Relaxed structures from a DFT study of interstitial Ta in In4AsP3 (P-43m)

They can include metastable forms and reference structures, such as a clean host or a free molecule. Learned potentials proposed many of the starting structures, and made any amorphous part.

A periodic cell (As12In48P36Ta, charge +2, atomic moments summing to 0.6 μB), relaxed in r2SCAN+rVV10:
97
Lattice="5.9341 11.8683 5.9341 5.9341 5.9341 -11.8683 -5.9341 11.8683 -5.9341" pbc="T T T"
P -0.018 14.881 -14.803
P 2.96 17.862 -14.78
In 1.519 16.316 -13.352
In 4.447 19.345 -13.352
In 4.407 25.251 -13.357
P 3.069 8.943 -11.986
As 0.017 11.948 -11.937
P 2.975 14.832 -11.871
As 0.001 17.814 -11.864
P 2.984 20.797 -11.86
In 4.459 10.362 -10.377
In 1.519 13.39 -10.354
In -1.518 16.318 -10.372
In 4.453 16.281 -10.393
In 1.52 19.32 -10.387
In 4.451 22.252 -10.381
In 7.401 25.248 -10.262
P 0.201 8.983 -9.12
P 2.961 17.772 -8.951
P 2.997 5.943 -8.902
P 5.947 8.913 -8.904
P 2.945 11.815 -8.936
P -2.975 11.912 -8.876
P -0.012 14.844 -8.924
P 5.938 14.834 -8.901
P 8.902 17.806 -8.886
P 0.041 20.751 -8.875
P 5.984 20.797 -8.946
P 3.005 23.713 -8.865
In 4.46 19.291 -7.609
In 4.446 13.296 -7.516
In 1.508 16.291 -7.475
In 7.449 22.249 -7.455
In 4.456 7.458 -7.444
In 1.552 10.369 -7.357
In 7.457 10.365 -7.445
In -1.494 13.414 -7.426
In 7.457 16.27 -7.443
In 1.518 22.226 -7.421
In 4.384 25.323 -7.444
P 2.934 14.725 -6.056
P 2.925 3.04 -5.96
As -0.052 17.774 -6.002
P 3.002 8.88 -5.902
As -0.024 11.863 -5.926
As 5.949 11.862 -5.939
P -2.957 14.848 -5.919
P 8.897 14.839 -5.895
As 5.891 17.855 -5.89
P 3.119 20.628 -5.827
P -3.071 9.046 -5.722
In 4.433 16.051 -4.56
In 7.684 19.323 -4.549
In 1.488 7.452 -4.421
In 4.465 10.363 -4.41
In 7.459 13.333 -4.409
In -4.418 13.389 -4.423
In 1.513 13.352 -4.424
In -1.501 16.292 -4.405
In 10.389 16.315 -4.439
In 1.311 19.293 -4.443
In 4.459 22.431 -4.439
In -1.485 10.437 -4.307
Ta 4.408 19.323 -3.991
P 2.89 17.597 -3.201
P 0.044 3.009 -2.993
P -2.949 5.945 -2.957
P 2.949 5.94 -2.984
P 2.99 11.861 -2.968
P 0.031 14.841 -2.964
P 5.957 14.813 -2.968
P -2.954 17.812 -2.962
P 0.019 8.915 -2.94
P -0.011 20.797 -2.923
In 1.524 4.446 -1.488
In -1.491 7.45 -1.499
In 4.391 7.453 -1.541
In 1.528 10.372 -1.494
In 4.462 13.34 -1.51
In 7.381 16.377 -1.529
In 1.517 22.255 -1.483
In 1.516 16.251 -1.44
In 4.247 19.515 -1.281
As 0.003 0.035 -0.009
As 0.017 5.955 0.008
P 2.984 8.91 0.004
As 0.017 11.881 -0.003
As 5.972 11.851 0.042
P 3.033 14.82 0.01
As 0.033 17.842 0.001
As 5.871 17.891 -0.028
In 1.531 7.452 1.508
In 4.416 10.362 1.521
In 1.542 13.367 1.488
In 7.466 13.424 1.494
In 4.45 16.33 1.51
In 4.498 13.383 4.351

A periodic cell (As12In48P36Ta, charge +4, atomic moments summing to 0.6 μB), relaxed in r2SCAN+rVV10:
97
Lattice="5.9341 11.8683 5.9341 5.9341 5.9341 -11.8683 -5.9341 11.8683 -5.9341" pbc="T T T"
In 1.239 19.339 -16.26
In 4.433 25.314 -13.356
In 1.445 16.182 -13.313
In 4.417 19.32 -13.12
P 2.953 8.924 -11.86
As 0.002 11.893 -11.883
P 3.022 14.833 -11.868
As 0.039 17.845 -11.902
As 5.896 23.731 -11.889
As 5.972 17.776 -11.815
P 2.926 20.828 -11.814
In 4.384 10.401 -10.375
In 1.504 13.388 -10.392
In 7.421 13.438 -10.364
In -1.506 16.335 -10.416
In 4.41 16.307 -10.316
In 1.498 19.316 -10.318
In 7.447 19.332 -10.313
In 4.436 22.257 -10.312
P 5.935 26.707 -8.953
P 2.952 5.961 -8.896
P 2.948 11.917 -8.884
P 0.034 14.909 -8.95
P 5.932 14.864 -8.884
P 2.964 17.821 -8.883
P 8.9 17.81 -8.892
P 5.929 20.781 -8.887
P 2.972 23.766 -8.895
P 5.869 8.987 -8.844
P 8.851 11.95 -8.846
In -1.458 13.36 -7.68
In 1.604 10.248 -7.536
In 4.394 7.446 -7.433
In 7.432 10.398 -7.418
In 4.458 13.385 -7.44
In 1.514 16.316 -7.434
In 7.443 16.321 -7.426
In 4.429 19.325 -7.43
In 10.322 19.339 -7.444
In 7.433 22.239 -7.439
In 1.527 22.252 -7.441
In 4.428 25.265 -7.444
P 2.998 14.875 -5.952
As 11.827 17.789 -5.97
As 0.034 17.869 -5.965
P 2.977 2.992 -5.949
P 2.967 8.906 -5.886
As -0.035 11.911 -5.941
As 5.939 11.897 -5.918
P 8.891 14.858 -5.922
As 5.934 17.826 -5.933
P 2.972 20.785 -5.94
P -2.892 14.776 -5.839
In 4.431 22.25 -4.466
In 1.503 7.406 -4.43
In -1.48 10.16 -4.43
In 4.468 10.368 -4.429
Ta -1.488 13.374 -4.425
In 1.72 13.352 -4.438
In 7.452 13.395 -4.416
In 4.47 16.314 -4.42
In 10.323 16.317 -4.416
In -1.527 16.573 -4.41
In 7.435 19.325 -4.431
In 1.516 19.369 -4.416
P 3.006 5.945 -2.965
P 5.943 8.923 -2.953
P -2.922 11.975 -3.044
P -0.092 14.791 -3.042
P 5.944 14.847 -2.968
P 2.961 17.806 -3.005
P 0.001 20.801 -2.964
P 5.894 20.781 -2.971
P 2.932 23.734 -3.009
P 0.036 8.87 -2.925
P 3.008 11.848 -2.93
In 1.474 4.458 -1.584
In -1.499 7.39 -1.503
In 4.413 7.498 -1.509
In 1.517 10.369 -1.497
In 4.477 13.392 -1.498
In 7.443 16.306 -1.515
In 4.432 19.283 -1.51
In 1.509 22.247 -1.514
In 1.613 16.378 -1.417
As 0.037 5.922 0.025
P 2.97 8.93 0.015
As 5.942 11.866 -0.003
P 2.974 14.8 0.005
As 5.929 17.792 -0.002
P 2.941 20.75 -0.028
In 4.43 10.395 1.515
In 7.433 13.405 1.46
In 4.425 16.301 1.509
In 1.505 19.273 1.498
P 5.928 14.814 2.959
P 2.964 17.794 2.963

A periodic cell (As6In24P18Ta, charge +1), relaxed in r2SCAN+rVV10:
49
Lattice="-5.9341 -5.9341 5.9341 -5.9341 5.9341 5.9341 -5.9341 0 -11.8683" pbc="T T T"
In -7.546 1.452 -7.451
P -8.72 -2.87 -6.028
As -5.845 0.079 -6.005
P -8.94 2.939 -5.972
As -11.884 -0.002 -5.884
As -11.888 -5.832 -5.838
In -7.342 -1.346 -4.446
In -10.33 1.49 -4.43
In -10.592 -4.254 -4.161
P -8.88 0.012 -2.951
P -11.854 2.964 -3.049
P -2.974 -0.103 -2.946
P -12.109 -2.803 -2.841
In -13.322 1.506 -1.632
In -7.656 -4.184 -1.472
In -4.51 -1.587 -1.517
In -10.402 -1.454 -1.491
In -7.38 1.506 -1.53
In -10.393 4.341 -1.512
In -16.336 -1.425 -1.434
P -8.768 3.02 -0.068
As -5.929 -0.015 0.008
P -8.958 -2.803 0.135
As -11.858 0.129 0.108
In -13.228 -1.758 1.406
In -10.255 -4.472 1.536
In -1.552 -1.488 1.484
In -10.044 1.526 1.479
In -4.433 1.512 1.533
In -7.358 4.476 1.489
In -7.385 -1.461 1.605
Ta -13.854 1.47 1.648
P -11.836 2.802 2.733
P -11.753 -3.044 2.961
P -5.983 -3.026 3.01
P -14.59 -0.353 3.015
P -3.038 -0.067 2.981
P -5.907 3.007 2.996
P -8.829 0 3.064
In -10.444 -1.425 4.435
In -7.534 -4.448 4.471
In -4.527 -1.548 4.46
In -7.394 1.554 4.47
P -8.99 -2.932 5.925
As -11.966 0.151 5.861
P -8.931 2.958 5.931
In -7.585 -1.439 7.419
In -10.414 1.526 7.43
P -8.981 0.053 8.922

A periodic cell (As12In48P36Ta, charge +1), relaxed in r2SCAN+rVV10:
97
Lattice="5.9341 11.8683 5.9341 5.9341 5.9341 -11.8683 -5.9341 11.8683 -5.9341" pbc="T T T"
In 1.285 19.475 -16.048
In 1.466 16.206 -13.384
In 4.243 19.522 -13.34
P 2.972 8.92 -11.879
As 0.027 11.89 -11.865
P 3.029 14.835 -11.906
P -2.935 14.857 -11.862
As 0.044 17.836 -11.911
As 5.966 6.014 -11.8
P 2.9 20.886 -11.745
In 4.35 10.435 -10.387
In 1.579 13.394 -10.414
In -1.446 16.31 -10.389
In 4.482 16.344 -10.425
In 1.529 19.287 -10.322
In 4.454 22.286 -10.297
P 0.122 14.879 -8.974
P 5.994 14.874 -8.97
P 5.927 26.662 -8.954
P -0.004 8.902 -8.884
P -2.929 11.878 -8.899
P 2.941 11.906 -8.878
P 3.028 17.805 -8.909
P 0.029 20.753 -8.896
P 5.961 20.779 -8.906
P 2.967 23.766 -8.873
P 5.734 9.051 -8.772
In -1.35 13.371 -7.602
In 4.513 13.4 -7.534
In 7.466 16.31 -7.451
In 4.347 7.435 -7.4
In 1.511 10.359 -7.426
In 7.437 10.405 -7.432
In 1.556 16.328 -7.449
In 4.462 19.328 -7.44
In 10.363 19.308 -7.433
In 1.524 22.227 -7.439
In 7.446 22.243 -7.447
In 4.433 25.253 -7.43
P -2.728 14.882 -6.062
P 3.12 14.897 -6.05
As 0.068 17.884 -5.956
As 0.015 5.928 -5.933
P 2.953 8.907 -5.883
As 5.945 11.918 -5.938
P 8.912 14.849 -5.932
As 5.984 17.834 -5.936
P 3.004 20.785 -5.935
As 0.048 11.952 -5.843
In -1.353 10.102 -4.521
In 1.859 13.377 -4.495
In 1.58 7.361 -4.411
In 4.5 10.338 -4.444
In 7.458 13.396 -4.42
In 4.492 16.32 -4.447
In 10.369 16.318 -4.443
In -1.419 16.434 -4.431
In 7.466 19.345 -4.417
In 1.553 19.363 -4.399
In 4.459 22.242 -4.436
Ta -1.968 13.323 -4.294
P 0.059 14.634 -3.23
P 5.952 14.845 -2.962
P 2.937 17.732 -3.002
P -2.937 17.825 -2.957
P 8.897 17.797 -2.967
P 3.024 5.875 -2.939
P 0.124 8.816 -2.949
P -2.723 11.518 -2.924
P 3.082 11.814 -2.939
P 0.041 20.817 -2.933
In 1.449 16.212 -1.559
In 4.422 19.232 -1.558
In 1.485 4.4 -1.52
In -1.469 7.421 -1.537
In 4.419 7.475 -1.518
In 1.485 10.43 -1.509
In 4.484 13.37 -1.489
In 7.449 16.291 -1.502
In -1.487 19.347 -1.504
In 1.528 22.302 -1.451
As -0.054 11.995 -0.093
P 2.98 20.708 -0.072
As 0.033 5.93 0.016
P 2.977 8.951 -0.02
As 5.982 11.865 0.024
P 2.957 14.811 -0.039
As 0 17.768 -0.042
In 1.564 7.464 1.481
In 4.45 10.373 1.513
In 1.503 13.363 1.488
In 7.479 13.392 1.507
In 4.421 16.285 1.474
In 1.531 19.272 1.47
P 2.981 11.879 2.958
P 5.928 14.817 2.951
P 2.985 17.79 2.953

A periodic cell (As6In24P18Ta, charge +1), relaxed in r2SCAN+rVV10:
49
Lattice="-5.9341 -5.9341 5.9341 -5.9341 5.9341 5.9341 -5.9341 0 -11.8683" pbc="T T T"
As -5.942 0.011 -11.841
In -7.48 1.483 -7.478
P -8.922 2.955 -5.998
P -8.776 -2.984 -5.942
As -11.833 -0.042 -5.911
As -5.934 0.069 -5.932
In -10.366 1.544 -4.462
In -10.473 -4.341 -4.39
In -7.479 -1.317 -4.399
P -2.975 -0.058 -2.967
P -11.811 3.025 -2.994
P -11.929 -2.91 -2.938
P -8.92 0.106 -2.948
In -13.345 1.506 -1.688
In -10.341 -1.463 -1.561
In -4.386 -1.581 -1.477
In -7.402 1.53 -1.484
In -10.384 4.506 -1.488
In -7.533 -4.4 -1.347
P -8.962 -2.896 0.047
As -11.876 0.046 0.033
As -5.925 -0.035 -0.019
P -8.873 3.031 -0.048
In -10.326 -4.446 1.542
In -13.363 -1.711 1.504
In -7.411 -1.511 1.52
In -1.524 -1.514 1.507
In -10.185 1.542 1.515
In -4.434 1.484 1.51
In -7.415 4.423 1.517
Ta -13.431 1.506 1.558
P -14.749 -0.048 2.904
P -11.929 2.918 2.9
P -11.804 -2.991 2.989
P -5.973 -3.04 2.954
P -8.852 -0.006 2.982
P -2.988 -0.049 2.97
P -5.927 2.955 2.967
In -7.483 -4.462 4.437
In -4.475 -1.577 4.394
In -10.344 -1.487 4.421
In -7.383 1.482 4.447
P -8.925 -2.983 5.928
As -11.869 -0.007 5.92
P -8.864 2.9 5.957
In -7.481 -1.51 7.41
In -10.372 1.489 7.437
P -8.926 -0.027 8.887
In -10.388 -1.486 10.362

A periodic cell (As6In24P18Ta, atomic moments summing to 0.6 μB), relaxed in r2SCAN+rVV10:
49
Lattice="-5.9341 -5.9341 5.9341 -5.9341 5.9341 5.9341 -5.9341 0 -11.8683" pbc="T T T"
P -8.856 -0.224 -8.78
In -7.423 1.405 -7.434
In -10.434 -1.585 -7.326
In -10.455 4.448 -7.343
P -8.931 2.909 -6.005
P -8.872 -3.056 -5.944
As -5.92 -0.104 -5.936
As -11.959 -0.177 -5.76
In -10.343 1.41 -4.489
In -10.27 -4.498 -4.418
In -7.436 -1.584 -4.425
In -13.355 4.335 -4.43
In -13.34 -1.878 -4.059
P -5.987 2.905 -3.103
P -8.835 -0.02 -2.981
P -2.997 -0.016 -3.013
P -11.842 2.867 -3.018
P -11.629 -3.132 -2.783
In -13.414 1.428 -1.598
In -10.369 4.371 -1.571
In -4.418 -1.552 -1.545
In -10.229 -1.498 -1.455
In -7.348 1.453 -1.505
As -11.879 -0.039 -0.07
P -8.869 2.942 -0.099
P -8.838 -3.014 0.024
As -5.848 -0.041 0.017
As -0.076 0.065 0.066
In -10.362 -4.469 1.441
In -13.398 -1.572 1.399
In -10.392 1.556 1.372
In -7.421 -1.495 1.485
In -7.511 4.369 1.5
In -4.184 1.319 1.569
P -8.9 0.108 2.799
P -5.94 -2.936 2.93
P -14.784 -0.1 2.939
P -11.857 2.902 2.958
P -5.954 3.033 2.997
In -10.484 -1.383 4.058
In -7.427 -4.46 4.305
In -7.362 1.346 4.436
In -13.377 1.451 4.409
P -8.695 -2.56 5.4
P -8.814 2.945 5.817
As -11.808 -0.049 5.947
Ta -10.079 -1.955 7.198
In -10.346 1.675 7.37
P -9.089 0.015 8.804

A periodic cell (As6In24P18Ta, charge +2, atomic moments summing to 0.6 μB), relaxed in r2SCAN+rVV10:
49
Lattice="-5.9341 -5.9341 5.9341 -5.9341 5.9341 5.9341 -5.9341 0 -11.8683" pbc="T T T"
P -8.867 -0.054 -8.888
In -10.338 -1.476 -7.395
In -7.398 1.436 -7.432
In -10.383 4.39 -7.393
P -8.881 -2.982 -5.968
P -8.858 2.935 -5.983
As -5.901 -0.053 -5.928
As -11.85 5.899 -5.882
As -11.961 0.076 -5.8
In -10.31 -4.429 -4.449
In -7.392 -1.576 -4.442
In -10.179 1.488 -4.394
In -13.333 4.365 -4.397
In -13.376 -1.499 -4.239
P -11.852 -3.041 -2.98
P -8.847 -0.103 -2.958
P -3.041 -0.1 -3.037
P -11.823 2.873 -2.995
P -5.965 2.926 -2.994
P -14.868 -0.017 -2.884
In -4.479 -1.564 -1.548
In -10.396 -1.536 -1.543
In -13.325 1.471 -1.493
In -7.443 1.455 -1.524
In -10.362 4.372 -1.525
P -8.95 -3.03 -0.078
As -11.842 -0.052 0.016
As -5.854 0.034 -0.027
P -8.865 2.927 -0.024
In -7.405 -1.588 1.244
In -10.363 -4.434 1.495
In -13.39 -1.529 1.488
In -10.334 1.491 1.469
In -7.431 4.392 1.472
In -4.363 1.493 1.562
P -6.112 -3.056 2.924
P -14.85 -0.055 2.944
P -5.894 2.972 2.936
P -8.8 -0.134 3.013
P -11.866 2.864 2.965
In -7.472 -4.715 4.37
In -10.563 -1.502 4.443
Ta -7.341 -1.541 4.423
In -13.397 1.429 4.402
In -7.41 1.642 4.44
P -8.825 -2.926 5.82
P -8.906 3.009 5.92
As -11.857 0.074 6.022
In -10.238 1.563 7.499

A periodic cell (As6In24P18Ta, charge +2, atomic moments summing to 0.6 μB), relaxed in r2SCAN+rVV10:
49
Lattice="-5.9341 -5.9341 5.9341 -5.9341 5.9341 5.9341 -5.9341 0 -11.8683" pbc="T T T"
P -8.86 -0.031 -8.89
In -7.422 1.486 -7.379
In -10.351 4.367 -7.417
P -9.046 -3.145 -6.111
P -8.871 2.959 -5.915
As -11.743 -0.085 -5.849
As -5.932 -0.031 -5.767
In -7.68 -1.721 -4.662
In -10.418 -4.515 -4.444
In -13.332 -1.569 -4.4
In -10.231 1.487 -4.383
In -13.25 4.391 -4.318
P -6.022 -2.841 -3.064
P -3.111 0.13 -3.069
P -8.67 -0.023 -2.958
P -11.826 -3.018 -2.935
P -14.806 -0.103 -2.936
P -11.76 2.909 -2.883
P -5.884 2.887 -2.94
Ta -5.599 -0.379 -2.727
In -7.435 -4.41 -1.579
In -10.341 -1.428 -1.596
In -13.322 1.414 -1.528
In -10.359 4.476 -1.452
In -7.511 1.688 -1.329
In -4.038 -1.869 -1.182
P -8.808 -2.825 -0.161
As -5.899 0.04 -0.077
As -11.827 -0.031 0.039
P -8.963 3.067 0.115
In -10.225 -4.173 1.31
In -13.351 -1.554 1.531
In -7.423 -1.473 1.475
In -4.359 1.523 1.513
In -10.371 1.522 1.554
In -7.433 4.487 1.569
P -5.976 -3.001 2.907
P -14.832 -0.023 2.957
P -8.872 0.008 2.979
P -5.928 2.937 2.966
In -4.466 -1.536 4.341
In -7.494 -4.401 4.417
In -10.333 -1.517 4.435
In -7.284 1.371 4.449
P -8.884 -2.95 5.942
As -11.884 0.008 5.894
As -5.996 5.881 5.877
P -8.64 2.675 6.195
In -10.383 1.371 7.527

A periodic cell (As6In24P18Ta, charge +2, atomic moments summing to 0.6 μB), relaxed in r2SCAN+rVV10:
49
Lattice="-5.9341 -5.9341 5.9341 -5.9341 5.9341 5.9341 -5.9341 0 -11.8683" pbc="T T T"
P -8.912 -0.11 -8.881
In -7.467 1.429 -7.498
In -10.374 -1.559 -7.381
In -10.383 4.408 -7.413
As -5.888 0.037 -5.971
P -8.941 2.843 -6.017
As -11.857 -0.063 -5.874
P -8.754 -3.136 -5.808
In -10.567 -4.445 -4.416
In -7.407 -1.356 -4.422
In -10.351 1.465 -4.408
In -13.373 4.374 -4.411
In -4.437 1.448 -4.321
P -11.815 2.961 -2.971
P -11.915 -2.948 -2.917
P -3.005 -0.083 -2.912
P -8.91 -0.012 -2.911
P -5.926 2.933 -2.919
In -13.359 1.464 -1.656
In -10.351 -1.537 -1.46
In -7.386 1.448 -1.487
In -4.401 -1.572 -1.375
In -10.346 4.357 -1.428
In -7.612 -4.215 -1.283
As -0.076 -0.033 -0.024
P -8.795 2.95 -0.024
As -5.942 -0.06 0.059
As -11.927 0.034 0.071
P -8.994 -2.844 0.253
In -13.366 -1.783 1.405
In -10.14 1.461 1.469
In -4.439 1.458 1.556
In -7.423 4.425 1.558
In -7.388 -1.484 1.679
Ta -13.427 1.453 1.938
P -14.94 -0.248 2.729
P -11.701 3.007 2.801
P -5.931 2.94 2.995
P -5.917 -3.043 3.059
P -8.892 -0.013 3.08
In -7.535 -4.447 4.445
In -10.437 -1.475 4.492
In -7.395 1.489 4.479
As -11.969 0.063 5.942
P -8.973 -2.989 5.957
P -8.882 2.881 5.997
In -7.495 -1.547 7.438
In -10.397 1.46 7.468
P -8.944 -0.058 8.901

A periodic cell (As6In24P18Ta, charge +5), relaxed in HSE06:
49
Lattice="-5.9341 -5.9341 5.9341 -5.9341 5.9341 5.9341 -5.9341 0 -11.8683" pbc="T T T"
In -7.517 1.505 -7.446
As -5.903 0.093 -5.973
P -8.956 2.962 -5.958
As -11.882 -0.018 -5.892
P -8.821 -3.038 -5.823
In -10.385 1.508 -4.456
In -10.65 -4.397 -4.409
In -7.451 -1.244 -4.418
P -2.966 -0.006 -2.983
P -11.853 3.019 -3.034
P -11.978 -2.899 -2.915
P -8.95 0.083 -2.912
P -5.913 2.962 -2.913
In -13.385 1.525 -1.734
In -10.274 -1.606 -1.604
In -7.404 1.505 -1.474
In -4.291 -1.397 -1.373
In -10.478 4.307 -1.383
In -7.468 -4.393 -1.227
As -5.955 -0.018 0.017
As -0.054 -0.011 -0.042
P -8.826 3.02 -0.008
P -8.964 -2.896 0.098
As -11.924 0.068 0.056
In -13.383 -1.731 1.514
In -1.555 -1.481 1.478
Ta -13.375 1.494 1.507
In -10.125 1.523 1.523
In -4.443 1.514 1.508
In -10.367 -4.425 1.572
In -7.418 -1.481 1.563
In -7.393 4.442 1.569
P -14.77 0.112 2.9
P -11.983 2.897 2.889
P -5.96 -3.004 2.98
P -8.867 -0.001 3.027
P -2.972 -0.005 2.959
P -5.914 2.963 2.983
In -4.572 -1.393 4.302
In -7.5 -4.401 4.439
In -10.355 -1.486 4.442
In -7.39 1.524 4.444
P -8.944 -2.967 5.935
P -8.89 2.926 5.938
As -11.839 -0.015 5.974
In -7.518 -1.492 7.406
In -10.377 1.544 7.446
P -8.954 -0.002 8.878
In -10.38 -1.487 10.354

A periodic cell (As6In24P18Ta, charge +4, net moment 1 μB), relaxed in HSE06:
49
Lattice="-5.9341 -5.9341 5.9341 -5.9341 5.9341 5.9341 -5.9341 0 -11.8683" pbc="T T T"
In -7.49 1.489 -7.455
As -5.904 0.059 -5.967
P -8.937 2.951 -5.976
P -8.827 -3.049 -5.878
As -11.868 -0.028 -5.899
In -10.363 1.505 -4.464
In -10.615 -4.383 -4.416
In -7.444 -1.305 -4.415
P -2.958 -0.025 -2.997
P -11.834 3.007 -3.034
P -11.948 -2.904 -2.913
P -8.927 0.066 -2.936
P -5.897 2.952 -2.933
In -13.364 1.517 -1.722
In -10.284 -1.553 -1.567
In -7.394 1.496 -1.493
In -4.308 -1.449 -1.424
In -10.428 4.367 -1.446
In -7.454 -4.381 -1.275
As -11.896 0.043 0.042
As -5.937 -0.036 -0.004
P -8.829 3.012 -0.038
P -8.945 -2.911 0.079
In -10.355 -4.437 1.549
In -13.366 -1.723 1.493
In -7.401 -1.502 1.547
In -1.54 -1.503 1.474
Ta -13.391 1.491 1.509
In -10.129 1.538 1.518
In -4.429 1.489 1.501
In -7.39 4.423 1.539
P -14.767 0.06 2.889
P -11.932 2.888 2.899
P -5.942 -3.02 2.977
P -8.856 -0.014 3.001
P -2.963 -0.03 2.96
P -5.909 2.949 2.968
In -4.536 -1.442 4.336
In -7.486 -4.428 4.428
In -10.343 -1.499 4.43
In -7.384 1.502 4.432
P -8.928 -2.985 5.927
As -11.839 -0.022 5.949
P -8.882 2.915 5.923
As -5.968 5.916 5.898
In -7.497 -1.512 7.406
In -10.365 1.519 7.433
P -8.932 -0.015 8.872
In -10.37 -1.5 10.343

A periodic cell (As6In24P18Ta, charge +3, net moment 2 μB), relaxed in HSE06:
49
Lattice="-5.9341 -5.9341 5.9341 -5.9341 5.9341 5.9341 -5.9341 0 -11.8683" pbc="T T T"
In -7.489 1.494 -7.464
As -5.911 0.07 -5.962
P -8.93 2.956 -5.972
P -8.833 -3.01 -5.891
As -11.849 -0.044 -5.914
In -10.372 1.512 -4.464
In -10.574 -4.389 -4.43
In -7.451 -1.305 -4.419
P -2.971 -0.032 -2.984
P -11.829 3.013 -3.016
P -11.932 -2.917 -2.929
P -8.922 0.08 -2.943
In -13.361 1.513 -1.699
In -10.304 -1.525 -1.578
In -4.343 -1.512 -1.453
In -7.397 1.504 -1.485
In -10.407 4.413 -1.459
In -7.472 -4.404 -1.285
As -11.871 0.041 0.014
As -5.925 -0.041 -0.012
P -8.844 3.017 -0.035
P -8.951 -2.905 0.061
In -10.349 -4.432 1.546
In -13.361 -1.689 1.494
In -7.407 -1.498 1.536
In -1.537 -1.507 1.49
Ta -13.388 1.501 1.525
In -10.159 1.521 1.507
In -4.432 1.489 1.502
In -7.402 4.424 1.541
P -14.779 0.046 2.912
P -11.926 2.914 2.918
P -11.834 -2.978 2.998
P -5.96 -3.023 2.964
P -8.857 -0.008 3
P -2.973 -0.032 2.964
P -5.914 2.949 2.969
In -7.49 -4.435 4.428
In -10.344 -1.497 4.427
In -4.494 -1.509 4.356
In -7.383 1.495 4.441
P -8.926 -2.98 5.931
P -8.874 2.91 5.941
As -5.97 5.912 5.905
As -11.842 -0.026 5.952
In -7.484 -1.51 7.41
In -10.366 1.512 7.441
P -8.927 -0.018 8.877
In -10.372 -1.499 10.347

A periodic cell (As6In24P18Ta, charge +2, net moment 1 μB), relaxed in HSE06:
49
Lattice="-5.9341 -5.9341 5.9341 -5.9341 5.9341 5.9341 -5.9341 0 -11.8683" pbc="T T T"
In -7.391 -1.485 -10.193
P -8.893 -0.012 -8.794
In -7.399 1.489 -7.39
In -10.334 4.368 -7.313
P -8.972 -2.989 -5.912
As -5.926 -0.062 -5.875
P -8.885 2.884 -5.873
As -11.877 5.876 -5.876
In -10.372 -4.475 -4.38
In -13.356 -1.51 -4.375
In -7.495 -1.548 -4.43
In -10.395 1.461 -4.398
In -4.418 1.465 -4.41
P -8.941 -0.056 -2.967
P -11.865 -2.996 -2.938
P -5.98 -2.951 -2.919
P -14.87 -0.078 -2.913
P -2.976 -0.011 -2.914
P -11.854 2.893 -2.877
In -7.423 1.462 -1.652
In -10.38 -1.528 -1.481
In -4.413 -1.542 -1.467
In -13.464 1.487 -1.486
In -10.377 4.378 -1.449
P -8.939 -3.087 -0.078
As -11.942 -0.037 -0.021
As -5.989 0.033 0.065
P -8.753 2.795 0.128
In -7.432 -1.774 1.406
In -13.377 -1.559 1.523
In -10.564 1.486 1.518
In -4.21 1.464 1.468
In -7.409 4.57 1.515
Ta -7.488 1.448 1.943
P -9.004 -0.243 2.738
P -5.769 3.003 2.804
P -11.82 -2.975 2.96
P -5.93 -3.002 3.013
P -14.846 -0.105 2.989
In -7.389 -4.485 4.448
In -13.399 1.43 4.375
In -10.352 -1.582 4.505
In -4.502 -1.476 4.488
In -7.606 1.718 4.657
P -8.797 -2.982 5.911
As -11.824 0.032 5.902
As -6.028 0.059 5.947
P -8.996 3.088 6.184
In -10.374 1.449 7.547

A periodic cell (As6In24P18Ta, charge +1), relaxed in HSE06:
49
Lattice="-5.9341 -5.9341 5.9341 -5.9341 5.9341 5.9341 -5.9341 0 -11.8683" pbc="T T T"
In -7.565 1.444 -7.407
P -8.967 -2.997 -5.953
P -9.012 2.953 -5.941
As -5.998 0.065 -5.837
In -10.414 -4.427 -4.424
In -13.37 -1.524 -4.369
In -7.536 -1.51 -4.441
In -10.411 1.478 -4.406
In -13.335 4.44 -4.43
In -4.731 1.695 -4.183
P -11.958 -3.06 -2.94
P -2.796 -0.274 -2.876
P -14.766 -0.05 -2.875
P -9.016 -0.08 -2.943
P -11.876 2.975 -2.932
P -6.235 3.094 -2.806
In -10.518 -1.566 -1.494
In -4.533 -1.578 -1.485
In -7.602 1.419 -1.465
In -13.353 1.512 -1.456
In -10.435 4.476 -1.425
P -8.775 -2.905 -0.135
As -5.966 0.003 0.007
P -8.979 2.936 0.006
As -11.915 -0.036 0.072
In -13.556 -1.483 1.493
In -4.394 1.432 1.516
In -10.383 1.483 1.527
In -7.364 4.218 1.46
Ta -7.994 -4.468 1.578
In -7.485 -1.424 1.578
P -5.972 -3.21 2.737
P -11.904 2.953 2.908
P -3.022 -0.116 2.972
P -14.939 0.01 2.993
P -8.96 0.015 3.035
P -5.871 2.878 2.96
In -13.343 1.451 4.316
In -4.55 -1.612 4.388
In -7.422 1.5 4.421
In -4.507 4.453 4.425
In -7.585 -4.302 4.499
In -10.458 -1.491 4.466
As -5.998 -5.864 5.902
As -5.971 -0.052 5.929
P -8.821 3.017 5.87
P -8.985 -2.891 6.018
As -11.874 0.114 6.08
In -10.057 1.494 7.433

A periodic cell (As6In24P18Ta, net moment 1 μB), relaxed in HSE06:
49
Lattice="-5.9341 -5.9341 5.9341 -5.9341 5.9341 5.9341 -5.9341 0 -11.8683" pbc="T T T"
In -7.396 1.407 -7.457
In -10.254 -1.549 -7.379
P -8.776 -3.22 -6.068
P -8.898 2.904 -6.071
As -11.821 -0.045 -5.93
As -6.083 -0.122 -5.796
In -10.385 1.594 -4.493
In -10.465 -4.419 -4.436
In -4.507 1.406 -4.386
In -7.73 -1.46 -4.054
P -2.947 -0.015 -2.979
P -11.827 3.048 -3.02
P -11.89 -2.958 -2.939
P -9.065 0.238 -2.81
In -13.351 1.43 -1.801
In -4.36 -1.544 -1.509
In -7.371 1.568 -1.481
In -7.715 -4.046 -1.377
In -10.422 -1.453 -1.434
In -10.395 4.474 -1.435
P -8.805 3.039 -0.053
As -5.925 -0.057 -0.027
As -11.969 0.113 0.072
P -9.068 -2.802 0.281
In -13.397 -1.695 1.443
In -10.04 1.412 1.416
In -4.422 1.477 1.478
In -7.384 4.481 1.487
In -7.317 -1.53 1.624
Ta -13.46 1.768 1.872
P -14.839 -0.149 2.796
P -11.479 2.833 2.829
P -2.957 -0.034 2.941
P -5.914 2.963 2.929
P -11.834 -2.971 2.97
P -5.812 -3.017 3
P -8.786 -0.061 3.032
In -7.452 -4.411 4.37
In -10.425 -1.42 4.434
In -7.374 1.509 4.433
As -12.014 0.144 5.821
As -5.958 -5.928 5.877
P -8.947 -2.984 5.861
P -8.854 2.934 5.933
In -10.378 1.46 7.349
In -7.444 -1.597 7.359
In -7.438 4.44 7.402
P -8.922 -0.097 8.745
In -10.353 -1.492 10.315
